Relaxed point defects in LaOs2Ge2 (I4/mmm)

Each is one defect in a periodic cell, named by the atoms that it adds and removes. Nearby atoms may have rearranged, and its site needn't be the most stable one. Unless it was free, the lattice is the bulk crystal's, which may come from another functional.

One La vacancy (Ge20La9Os20), relaxed in r2SCAN:
49
Lattice="-8.6037 4.3019 0 -6.4528 -6.4528 -5.1031 -10.7546 -6.4528 5.1031" pbc="T T T"
Ge -12.925 -4.28 -3.753
Ge -8.583 -4.323 -3.746
Os -10.743 -8.615 -2.562
Os -17.215 -6.447 -2.554
Os -12.895 -6.441 -2.569
Os -10.754 -4.297 -2.575
Os -8.614 -2.155 -2.56
Os -10.775 0.017 -2.551
Os -8.567 -6.451 -2.531
Os -15.052 -4.266 -2.538
Os -6.454 -4.338 -2.535
Os -12.944 -2.152 -2.533
Ge -15.081 -10.776 -1.36
Ge -19.363 -6.455 -1.363
Ge -10.736 -6.452 -1.397
Ge -15.051 -6.433 -1.391
Ge -6.45 -2.17 -1.392
Ge -10.778 -2.147 -1.386
Ge -10.731 2.173 -1.353
Ge -15.057 -2.151 -1.318
La -21.519 -8.598 0.002
La -17.202 -8.601 0.007
La -12.908 -8.596 -0.012
La -17.2 -4.315 0.009
La -12.906 -4.302 0
La -8.612 -4.289 -0.009
La -12.903 -0.008 0.012
La -8.609 -0.002 -0.007
La -4.292 -0.006 -0.002
Ge -10.754 -6.453 1.318
Ge -15.08 -10.777 1.353
Ge -15.034 -6.457 1.386
Ge -19.361 -6.434 1.392
Ge -15.075 -2.151 1.397
Ge -10.76 -2.171 1.391
Ge -6.448 -2.148 1.363
Ge -10.73 2.173 1.36
Os -12.867 -6.451 2.533
Os -19.357 -4.265 2.535
Os -10.759 -4.338 2.538
Os -17.244 -2.153 2.531
Os -15.037 -8.62 2.551
Os -17.197 -6.448 2.56
Os -15.057 -4.306 2.575
Os -12.916 -2.162 2.569
Os -8.597 -2.157 2.554
Os -15.068 0.011 2.562
Ge -17.228 -4.281 3.746
Ge -12.886 -4.324 3.753

One Os vacancy (Ge20La10Os19), relaxed in r2SCAN:
49
Lattice="-8.6037 4.3019 0 -6.4528 -6.4528 -5.1031 -10.7546 -6.4528 5.1031" pbc="T T T"
La -15.055 -2.145 -5.068
Ge -12.885 -4.335 -3.739
Ge -8.47 -4.303 -3.576
Os -10.77 -8.618 -2.57
Os -12.915 -6.476 -2.555
Os -8.645 -6.495 -2.553
Os -10.717 -4.312 -2.558
Os -12.873 -2.192 -2.552
Os -8.638 -2.113 -2.551
Os -10.794 0.008 -2.559
Os -17.216 -6.461 -2.546
Os -15.052 -4.276 -2.548
Ge -6.453 -2.273 -1.52
Ge -15.062 -2.028 -1.526
Ge -19.361 -6.45 -1.358
Ge -10.784 -6.471 -1.359
Ge -15.064 -6.447 -1.378
Ge -15.087 -10.757 -1.341
Ge -10.755 -2.151 -1.341
Ge -10.727 2.157 -1.347
La -21.514 -8.599 0.015
La -17.206 -8.606 0.033
La -12.92 -8.617 0.005
La -17.188 -4.299 -0.002
La -12.92 -4.3 -0.012
La -8.599 -4.307 -0.02
La -12.927 -0.002 -0.022
La -8.587 -0.003 -0.007
La -4.312 0.009 -0.006
Ge -6.466 -2.177 1.349
Ge -10.755 -6.451 1.361
Ge -19.376 -6.424 1.366
Ge -15.044 -6.42 1.368
Ge -15.055 -2.13 1.362
Ge -10.76 -2.149 1.365
Ge -10.759 2.119 1.355
Ge -15.19 -10.753 1.531
Os -10.759 -4.3 2.533
Os -17.207 -2.141 2.55
Os -15.016 -8.561 2.559
Os -17.209 -6.483 2.555
Os -12.894 -6.439 2.57
Os -19.35 -4.29 2.559
Os -15.038 -4.282 2.558
Os -12.91 -2.151 2.56
Os -8.608 -2.162 2.554
Os -15.074 0 2.587
Ge -17.197 -4.308 3.721
Ge -12.887 -4.293 3.764

One Ge vacancy (Ge19La10Os20), relaxed in r2SCAN:
49
Lattice="-8.6037 4.3019 0 -6.4528 -6.4528 -5.1031 -10.7546 -6.4528 5.1031" pbc="T T T"
Ge -12.879 -4.339 -3.763
Ge -8.636 -4.28 -3.761
Os -10.758 -4.305 -2.551
Os -10.73 -8.608 -2.532
Os -8.235 -6.462 -2.457
Os -17.21 -6.435 -2.536
Os -12.83 -6.446 -2.529
Os -6.462 -4.688 -2.464
Os -15.05 -3.902 -2.458
Os -13.254 -2.153 -2.463
Os -8.67 -2.172 -2.528
Os -10.768 -0.012 -2.542
Ge -15.049 -10.716 -1.372
Ge -10.623 -6.447 -1.379
Ge -15.03 -6.322 -1.433
Ge -6.479 -2.279 -1.423
Ge -10.867 -2.16 -1.375
Ge -19.339 -6.443 -1.305
Ge -10.767 2.127 -1.349
La -21.579 -8.595 0.037
La -12.904 -8.572 -0.01
La -17.188 -4.309 0.048
La -12.911 -4.304 0.038
La -8.594 -4.285 0.048
La -12.934 -0.02 0.013
La -4.251 -0.017 0.041
La -17.207 -8.653 0.072
La -8.584 0.027 0.078
Ge -15.037 -10.728 1.342
Ge -10.774 2.122 1.342
Ge -19.362 -6.468 1.391
Ge -10.739 -6.46 1.404
Ge -15.061 -6.448 1.384
Ge -6.441 -2.155 1.389
Ge -15.048 -2.145 1.428
Ge -10.765 -2.139 1.39
Os -15.058 -8.612 2.553
Os -17.213 -6.515 2.573
Os -12.905 -6.465 2.568
Os -19.367 -4.319 2.577
Os -15.056 -4.305 2.59
Os -10.753 -4.295 2.571
Os -17.199 -2.156 2.604
Os -12.9 -2.135 2.602
Os -8.605 -2.091 2.564
Os -15.032 0.005 2.603
Ge -17.209 -4.346 3.741
Ge -12.906 -4.299 3.749
La -10.741 -6.452 5.017
